Relaxed structures: Fm-3m Al(100) on P3121 Te(10-10)

20 cells of Al(100) on 6 of Te(10-10), with [01-2] along [1-210]; the film is strained by +0.4% and +0.4% in the plane and −0.3% along its normal. The learned potential PET-MAD placed the film on the substrate, for up to three pairs of terminations. DFT then relaxed up to 6 Å on each side of the interface, with the rest of the substrate held and the rest of the film rigid, and the same atoms of each slab alone.

The interface (Al120Te108), relaxed in r2SCAN+rVV10:
228
Lattice="8.9331 0 0 0 17.851 0 0 0 48" pbc="T T F"
Te 2.749 5.838 7.062
Te 7.215 5.838 7.062
Te 2.749 11.788 7.062
Te 7.215 11.788 7.062
Te 2.749 17.738 7.062
Te 7.215 17.738 7.062
Te 1.069 1.902 7.975
Te 5.535 1.902 7.975
Te 1.069 7.852 7.975
Te 5.535 7.852 7.975
Te 1.069 13.802 7.975
Te 5.535 13.802 7.975
Te 2.817 3.876 9.087
Te 7.284 3.876 9.087
Te 2.817 9.826 9.087
Te 7.284 9.826 9.087
Te 2.817 15.777 9.087
Te 7.284 15.777 9.087
Te 0.573 5.936 10.982
Te 5.039 5.936 10.982
Te 0.573 11.886 10.982
Te 5.039 11.886 10.982
Te 0.573 17.837 10.982
Te 5.039 17.837 10.982
Te 3.282 1.983 11.996
Te 7.748 1.983 11.996
Te 3.282 7.934 11.996
Te 7.748 7.934 11.996
Te 3.282 13.884 11.996
Te 7.748 13.884 11.996
Te 0.592 3.967 13.022
Te 5.059 3.967 13.022
Te 0.592 9.917 13.022
Te 5.059 9.917 13.022
Te 0.592 15.868 13.022
Te 5.059 15.868 13.022
Te 2.826 0 14.838
Te 7.292 0 14.838
Te 2.826 5.95 14.838
Te 7.292 5.95 14.838
Te 2.826 11.901 14.838
Te 7.292 11.901 14.838
Te 1.048 1.983 15.864
Te 5.515 1.983 15.864
Te 1.048 7.934 15.864
Te 5.515 7.934 15.864
Te 1.048 13.884 15.864
Te 5.515 13.884 15.864
Te 2.826 3.967 16.89
Te 7.292 3.967 16.89
Te 2.826 9.917 16.89
Te 7.292 9.917 16.89
Te 2.826 15.868 16.89
Te 7.292 15.868 16.89
Te 0.592 0 18.706
Te 5.059 0 18.706
Te 0.592 5.95 18.706
Te 5.059 5.95 18.706
Te 0.592 11.901 18.706
Te 5.059 11.901 18.706
Te 3.282 1.983 19.732
Te 7.748 1.983 19.732
Te 3.282 7.934 19.732
Te 7.748 7.934 19.732
Te 3.282 13.884 19.732
Te 7.748 13.884 19.732
Te 0.592 3.967 20.758
Te 5.059 3.967 20.758
Te 0.592 9.917 20.758
Te 5.059 9.917 20.758
Te 0.592 15.868 20.758
Te 5.059 15.868 20.758
Te 2.826 0 22.574
Te 7.292 0 22.574
Te 2.826 5.95 22.574
Te 7.292 5.95 22.574
Te 2.826 11.901 22.574
Te 7.292 11.901 22.574
Te 1.048 1.983 23.6
Te 5.515 1.983 23.6
Te 1.048 7.934 23.6
Te 5.515 7.934 23.6
Te 1.048 13.884 23.6
Te 5.515 13.884 23.6
Te 7.318 15.83 24.529
Te 2.876 15.841 24.583
Te 7.627 4.392 24.79
Te 3.238 4.496 24.829
Te 3.07 10.424 24.984
Te 7.608 10.67 25.119
Te 0.539 0.363 25.879
Te 4.817 0.622 25.854
Te 0.341 6.682 25.873
Te 4.794 6.766 25.937
Te 8.526 12.923 26.418
Te 3.845 12.434 26.669
Te 7.314 1.679 26.963
Te 2.579 2.356 28.527
Te 0.159 3.707 28.462
Te 6.553 12.976 28.908
Te 5.895 4.105 28.974
Te 1.099 10.964 29.037
Te 2.87 14.551 29.031
Te 8.475 16.494 29.016
Te 4.868 0.019 29.08
Te 2.792 6.165 29.055
Te 8.041 7.525 29.071
Te 4.706 9.48 29.055
Al 8.208 3.005 30.949
Al 1.972 4.017 30.909
Al 0.192 0.421 31.019
Al 2.806 1.258 30.99
Al 5.544 2.156 30.969
Al 7.236 5.711 31.002
Al 0.994 6.677 31.028
Al 6.393 8.459 31.049
Al 0.149 9.318 31.042
Al 2.857 10.226 31.039
Al 5.543 11.175 31.008
Al 8.223 11.989 30.97
Al 1.955 12.856 31.008
Al 4.664 13.77 31.009
Al 7.352 14.671 30.984
Al 1.11 15.55 31.033
Al 4.524 4.948 31.087
Al 3.758 7.635 31.06
Al 3.722 16.416 31.063
Al 6.529 17.299 31.079
Al 7.31 1.28 32.93
Al 1.066 2.214 32.926
Al 3.733 3.049 32.872
Al 0.15 4.848 32.851
Al 5.518 6.65 32.919
Al 1.938 8.438 32.912
Al 7.314 10.227 32.894
Al 3.743 12.002 32.906
Al 0.179 13.776 32.882
Al 5.543 15.547 32.909
Al 1.959 17.352 32.925
Al 4.642 0.375 32.974
Al 6.402 3.928 32.967
Al 2.806 5.782 33.01
Al 8.173 7.518 33.013
Al 4.65 9.364 33.027
Al 1.049 11.094 33.007
Al 6.453 12.909 32.992
Al 2.857 14.639 33.014
Al 8.257 16.46 33.004
Al 0.18 0.408 34.928
Al 2.848 1.288 34.919
Al 5.519 2.175 34.924
Al 8.2 3.067 34.919
Al 1.937 3.951 34.905
Al 4.61 4.845 34.917
Al 7.296 5.723 34.913
Al 1.038 6.631 34.93
Al 3.732 7.534 34.928
Al 6.419 8.422 34.939
Al 0.16 9.313 34.928
Al 2.85 10.21 34.936
Al 5.541 11.119 34.932
Al 8.211 12.001 34.939
Al 1.957 12.882 34.928
Al 4.642 13.781 34.939
Al 7.33 14.674 34.925
Al 1.066 15.566 34.937
Al 3.758 16.459 34.931
Al 6.439 17.349 34.923
Al 4.634 0.391 36.897
Al 7.314 1.284 36.897
Al 1.06 2.176 36.897
Al 3.74 3.069 36.897
Al 6.42 3.962 36.897
Al 0.167 4.854 36.897
Al 2.847 5.747 36.897
Al 5.527 6.639 36.897
Al 8.207 7.532 36.897
Al 1.954 8.424 36.897
Al 4.634 9.317 36.897
Al 7.314 10.209 36.897
Al 1.06 11.102 36.897
Al 3.74 11.995 36.897
Al 6.42 12.887 36.897
Al 0.167 13.78 36.897
Al 2.847 14.672 36.897
Al 5.527 15.565 36.897
Al 8.207 16.457 36.897
Al 1.954 17.35 36.897
Al 0.166 0.392 38.905
Al 2.846 1.284 38.905
Al 5.526 2.177 38.905
Al 8.206 3.069 38.905
Al 1.953 3.962 38.905
Al 4.633 4.854 38.905
Al 7.312 5.747 38.905
Al 1.059 6.639 38.905
Al 3.739 7.532 38.905
Al 6.419 8.425 38.905
Al 0.166 9.317 38.905
Al 2.846 10.21 38.905
Al 5.526 11.102 38.905
Al 8.206 11.995 38.905
Al 1.953 12.887 38.905
Al 4.633 13.78 38.905
Al 7.312 14.673 38.905
Al 1.059 15.565 38.905
Al 3.739 16.458 38.905
Al 6.419 17.35 38.905
Al 4.633 0.394 40.929
Al 7.313 1.286 40.929
Al 1.06 2.179 40.929
Al 3.74 3.071 40.929
Al 6.42 3.964 40.929
Al 0.166 4.856 40.929
Al 2.846 5.749 40.929
Al 5.526 6.641 40.929
Al 8.206 7.534 40.929
Al 1.953 8.427 40.929
Al 4.633 9.319 40.929
Al 7.313 10.212 40.929
Al 1.06 11.104 40.929
Al 3.74 11.997 40.929
Al 6.42 12.889 40.929
Al 0.166 13.782 40.929
Al 2.846 14.674 40.929
Al 5.526 15.567 40.929
Al 8.206 16.459 40.929
Al 1.953 17.352 40.929

The strained slab of Fm-3m Al(100) alone (Al120), relaxed in r2SCAN+rVV10:
120
Lattice="8.9331 0 0 0 17.851 0 0 0 24" pbc="T T F"
Al 0.177 0.382 6.987
Al 2.857 1.275 6.987
Al 5.537 2.167 6.987
Al 8.217 3.06 6.987
Al 1.964 3.952 6.987
Al 4.643 4.845 6.987
Al 7.323 5.737 6.987
Al 1.07 6.63 6.987
Al 3.75 7.522 6.987
Al 6.43 8.415 6.987
Al 0.177 9.308 6.987
Al 2.857 10.2 6.987
Al 5.537 11.093 6.987
Al 8.217 11.985 6.987
Al 1.964 12.878 6.987
Al 4.643 13.77 6.987
Al 7.323 14.663 6.987
Al 1.07 15.555 6.987
Al 3.75 16.448 6.987
Al 6.43 17.341 6.987
Al 4.644 0.382 8.999
Al 7.324 1.275 8.999
Al 1.071 2.167 8.999
Al 3.751 3.06 8.999
Al 6.43 3.952 8.999
Al 0.177 4.845 8.999
Al 2.857 5.737 8.999
Al 5.537 6.63 8.999
Al 8.217 7.523 8.999
Al 1.964 8.415 8.999
Al 4.644 9.308 8.999
Al 7.324 10.2 8.999
Al 1.071 11.093 8.999
Al 3.751 11.985 8.999
Al 6.43 12.878 8.999
Al 0.177 13.77 8.999
Al 2.857 14.663 8.999
Al 5.537 15.556 8.999
Al 8.217 16.448 8.999
Al 1.964 17.341 8.999
Al 0.177 0.382 11.019
Al 2.858 1.275 11.019
Al 5.537 2.167 11.019
Al 8.217 3.06 11.019
Al 1.964 3.953 11.019
Al 4.644 4.845 11.019
Al 7.324 5.738 11.019
Al 1.071 6.63 11.019
Al 3.751 7.523 11.019
Al 6.431 8.415 11.019
Al 0.178 9.308 11.019
Al 2.857 10.2 11.019
Al 5.537 11.093 11.019
Al 8.217 11.986 11.019
Al 1.964 12.878 11.019
Al 4.644 13.771 11.019
Al 7.324 14.663 11.019
Al 1.071 15.556 11.019
Al 3.751 16.448 11.019
Al 6.431 17.341 11.019
Al 4.645 0.383 13.007
Al 7.325 1.275 13.007
Al 1.072 2.168 13.007
Al 3.752 3.06 13.007
Al 6.431 3.953 13.007
Al 0.178 4.845 13.007
Al 2.858 5.738 13.007
Al 5.538 6.63 13.007
Al 8.218 7.523 13.007
Al 1.965 8.415 13.007
Al 4.645 9.308 13.007
Al 7.325 10.2 13.007
Al 1.072 11.093 13.007
Al 3.752 11.986 13.007
Al 6.431 12.878 13.007
Al 0.178 13.771 13.007
Al 2.858 14.663 13.007
Al 5.538 15.556 13.007
Al 8.218 16.448 13.007
Al 1.965 17.341 13.007
Al 0.177 0.383 15.015
Al 2.857 1.275 15.015
Al 5.537 2.168 15.015
Al 8.217 3.06 15.015
Al 1.964 3.953 15.015
Al 4.644 4.846 15.015
Al 7.324 5.738 15.015
Al 1.07 6.631 15.015
Al 3.75 7.523 15.015
Al 6.43 8.416 15.015
Al 0.177 9.308 15.015
Al 2.857 10.201 15.015
Al 5.537 11.093 15.015
Al 8.217 11.986 15.015
Al 1.964 12.879 15.015
Al 4.644 13.771 15.015
Al 7.324 14.664 15.015
Al 1.07 15.556 15.015
Al 3.75 16.449 15.015
Al 6.43 17.341 15.015
Al 4.644 0.385 17.038
Al 7.324 1.277 17.038
Al 1.071 2.17 17.038
Al 3.751 3.062 17.038
Al 6.431 3.955 17.038
Al 0.177 4.848 17.038
Al 2.857 5.74 17.038
Al 5.537 6.633 17.038
Al 8.217 7.525 17.038
Al 1.964 8.418 17.038
Al 4.644 9.31 17.038
Al 7.324 10.203 17.038
Al 1.071 11.095 17.038
Al 3.751 11.988 17.038
Al 6.431 12.88 17.038
Al 0.177 13.773 17.038
Al 2.857 14.665 17.038
Al 5.537 15.558 17.038
Al 8.217 16.451 17.038
Al 1.964 17.343 17.038
